Relaxed point defects in Rh7Ir3 (C2/m)

Each is one defect in a periodic cell, named by the atoms that it adds and removes. Nearby atoms may have rearranged, and its site needn't be the most stable one. Unless it was free, the lattice is the bulk crystal's, which may come from another functional.

Sn in place of one Rh atom (Ir18Rh41Sn), relaxed in r2SCAN:
60
Lattice="5.8214 -5.7164 5.2889 11.6429 0 10.5779 -2.1025 0 10.5778" pbc="T T T"
Ir 3.162 -1.903 4.759
Rh 4.213 -3.787 6.362
Rh 6.888 -3.787 6.894
Rh 2.648 -1.89 7.414
Ir 5.294 -1.9 7.934
Ir 5.292 -5.714 7.996
Rh 7.936 -5.714 8.463
Rh 7.939 -1.893 8.469
Rh 3.728 -3.802 8.997
Rh 6.367 -3.802 9.525
Ir 8.984 -3.809 10.048
Ir 2.115 -1.909 10.048
Rh 4.775 -5.714 10.579
Rh 4.774 -1.909 10.58
Ir 7.43 -5.714 11.107
Ir 7.433 -1.908 11.11
Rh 10.052 -5.714 11.637
Rh 3.182 -3.802 11.634
Rh 10.035 -1.924 11.651
Rh 12.692 -5.714 12.163
Rh 5.821 -3.802 12.161
Rh 12.709 -1.925 12.182
Rh 8.469 -3.822 12.703
Rh 1.61 -1.894 12.689
Ir 4.257 -5.714 13.163
Ir 11.116 -3.812 13.223
Ir 4.254 -1.9 13.225
Rh 6.901 -1.889 13.744
Rh 6.884 -5.714 13.751
Rh 13.759 -3.818 13.757
Rh 9.548 -5.714 14.293
Rh 2.662 -3.787 14.266
Rh 9.549 -1.909 14.286
Rh 12.159 -5.714 14.81
Rh 5.336 -3.787 14.797
Rh 12.188 -1.91 14.813
Ir 14.748 -5.713 15.317
Ir 7.937 -3.803 15.338
Sn 3.723 -5.714 15.868
Rh 10.596 -3.803 15.868
Rh 3.723 -1.9 15.868
Ir 6.444 -5.714 16.419
Ir 13.255 -3.803 16.399
Ir 6.387 -1.902 16.4
Rh 9.033 -5.714 16.927
Rh 9.004 -1.909 16.924
Rh 11.644 -5.714 17.443
Rh 11.643 -1.91 17.45
Rh 14.308 -5.714 17.986
Rh 7.432 -3.817 17.979
Ir 10.075 -3.812 18.514
Rh 12.722 -3.822 19.033
Rh 8.499 -5.714 19.574
Rh 8.483 -1.924 19.555
Rh 11.139 -5.714 20.099
Rh 11.157 -1.925 20.086
Ir 13.76 -5.714 20.63
Rh 9.545 -3.812 21.157
Ir 12.208 -3.81 21.688
Rh 13.256 -5.714 23.274

Sn in place of one Ir atom (Ir17Rh42Sn), relaxed in r2SCAN:
60
Lattice="5.8214 -5.7164 5.2889 11.6429 0 10.5779 -2.1025 0 10.5778" pbc="T T T"
Sn -0.526 0 2.644
Rh 2.164 0 3.184
Ir 3.158 -1.9 4.749
Rh -1.06 0 5.338
Ir 1.604 0 5.812
Rh 4.221 -3.778 6.326
Rh 4.23 0 6.34
Rh 6.894 -3.777 6.855
Rh 6.867 0 6.872
Rh 2.654 -1.9 7.404
Ir 5.296 -1.902 7.933
Ir -1.577 0 7.933
Rh 7.938 -1.9 8.463
Rh 1.054 0 8.454
Rh 3.698 -3.777 9.012
Rh 3.724 0 8.995
Rh 6.371 -3.778 9.54
Rh 6.361 0 9.527
Ir 8.979 -3.816 10.038
Ir 2.101 -1.891 10.052
Ir 8.988 0 10.055
Rh 4.766 -1.9 10.583
Ir 7.434 -1.9 11.118
Ir 0.562 0 11.108
Rh 3.181 -3.807 11.634
Rh 10.042 -1.938 11.615
Rh 3.182 0 11.643
Rh 12.715 -1.94 12.144
Rh 5.818 -3.805 12.16
Rh 5.801 0 12.161
Rh 8.475 -3.817 12.693
Rh 1.607 -1.909 12.695
Rh 8.427 0 12.683
Ir 11.117 -3.814 13.222
Ir 4.245 -1.913 13.222
Rh 6.883 -1.909 13.75
Rh 13.759 -3.817 13.752
Rh 2.671 -3.805 14.285
Rh 9.519 -1.94 14.301
Rh 2.688 0 14.284
Rh 5.309 -3.807 14.811
Rh 12.192 -1.938 14.829
Rh 5.307 0 14.802
Ir 7.922 -3.826 15.341
Ir 7.927 0 15.336
Rh 10.588 -3.817 15.871
Rh 3.723 -1.9 15.862
Ir 13.255 -3.816 16.407
Ir 6.388 -1.891 16.393
Rh 9.002 -1.909 16.923
Rh 11.639 -1.911 17.449
Rh 7.428 -3.808 17.984
Rh 7.435 0 17.99
Ir 10.066 -3.804 18.511
Rh 12.704 -3.808 19.039
Rh 8.493 -1.911 19.574
Rh 11.13 -1.909 20.1
Rh 9.549 0 21.106
Rh 9.544 -3.817 21.151
Ir 12.21 -3.826 21.681
